Relaxed point defects in Ti3AlC2 (P63/mmc)

Each is one defect in a periodic cell, named by the atoms that it adds and removes. Nearby atoms may have rearranged, and its site needn't be the most stable one. Unless it was free, the lattice is the bulk crystal's, which may come from another functional.

Ge in place of one C atom (Al18C35GeTi54), relaxed in r2SCAN:
108
Lattice="-9.2073 0 0 4.6037 -7.9738 0 0 0 18.6314" pbc="T T T"
Ti -1.537 -7.972 0.007
Ti 1.537 -7.972 0.007
Ti 4.604 -7.972 0.002
Ti -3.07 -5.317 0.002
Ti 0 -5.316 0.009
Ti 3.07 -5.317 0.002
Ti -4.604 -2.661 0.007
Ti -1.534 -2.658 0.009
Ti 1.534 -2.658 0.009
C -3.069 -7.088 1.295
C 0 -7.087 1.297
C 3.069 -7.088 1.295
C -4.604 -4.43 1.295
C -1.535 -4.43 1.296
C 1.535 -4.43 1.296
C -6.139 -1.772 1.297
C -3.068 -1.772 1.297
C 0 -1.771 1.296
Ti -4.604 -6.202 2.365
Ti -1.536 -6.202 2.368
Ti 1.536 -6.202 2.368
Ti -6.138 -3.545 2.368
Ti -3.07 -3.545 2.368
Ti 0 -3.544 2.368
Ti -7.673 -0.885 2.368
Ti -4.604 -0.886 2.367
Ti -1.534 -0.885 2.368
Al -4.604 -7.966 4.65
Al -6.132 -5.32 4.65
Al -3.075 -5.32 4.65
Al 0 -5.318 4.642
Al -7.671 -2.657 4.642
Al -4.604 -2.651 4.645
Al -1.537 -2.657 4.642
Al -6.132 -0.003 4.645
Al -3.075 -0.003 4.645
Ti -1.526 -6.213 6.918
Ti 1.526 -6.213 6.918
Ti -6.133 -3.531 6.918
Ti -3.075 -3.531 6.918
Ti 0 -3.544 6.909
Ti -7.659 -0.888 6.918
Ti -4.604 -0.886 6.926
Ti -1.549 -0.888 6.918
Ti -4.604 -6.202 6.954
C -3.061 -7.092 8.002
C 0 -7.091 8.006
C 3.061 -7.092 8.002
C -4.604 -4.421 8.002
C -1.524 -4.424 7.984
C 1.524 -4.424 7.984
C -6.136 -1.77 8.006
C -3.072 -1.77 8.006
C 0 -1.784 7.984
Ti -2.971 -5.259 9.247
Ti 2.971 -5.259 9.247
Ti 0 -0.113 9.247
Ti 0 -5.32 9.301
Ti -7.669 -2.656 9.301
Ti -1.538 -2.656 9.301
Ti -4.604 -2.642 9.296
Ti -6.125 -0.008 9.296
Ti -3.083 -0.008 9.296
C -1.511 -6.202 10.597
C 1.511 -6.202 10.597
C -6.15 -3.523 10.597
C -3.058 -3.523 10.597
C 0 -3.544 10.598
C -7.66 -0.906 10.597
C -4.604 -0.886 10.59
C -1.547 -0.906 10.597
Ge -4.604 -6.202 10.741
Ti 0 -7.096 11.68
Ti -1.53 -4.427 11.674
Ti 1.53 -4.427 11.674
Ti -6.132 -1.768 11.68
Ti -3.076 -1.768 11.68
Ti 0 -1.778 11.674
Ti -2.852 -7.213 11.812
Ti 2.852 -7.213 11.812
Ti -4.604 -4.18 11.812
Al -3.035 -5.296 13.992
Al 0 -5.322 13.973
Al 3.035 -5.296 13.992
Al -7.668 -2.655 13.973
Al -1.54 -2.655 13.973
Al -4.604 -2.584 14.034
Al -6.074 -0.037 14.034
Al -3.133 -0.037 14.034
Al 0 -0.039 13.992
Ti -3.068 -7.089 16.262
Ti 0 -7.087 16.287
Ti 3.068 -7.089 16.262
Ti -4.604 -4.428 16.262
Ti -1.532 -4.428 16.278
Ti 1.532 -4.428 16.278
Ti -6.139 -1.772 16.287
Ti -3.069 -1.772 16.287
Ti 0 -1.775 16.278
C -4.604 -6.202 17.335
C -1.537 -6.201 17.347
C 1.537 -6.201 17.347
C -6.137 -3.547 17.347
C -3.07 -3.547 17.347
C -7.675 -0.884 17.347
C -1.532 -0.884 17.347
C 0 -3.544 17.351
C -4.604 -0.886 17.358
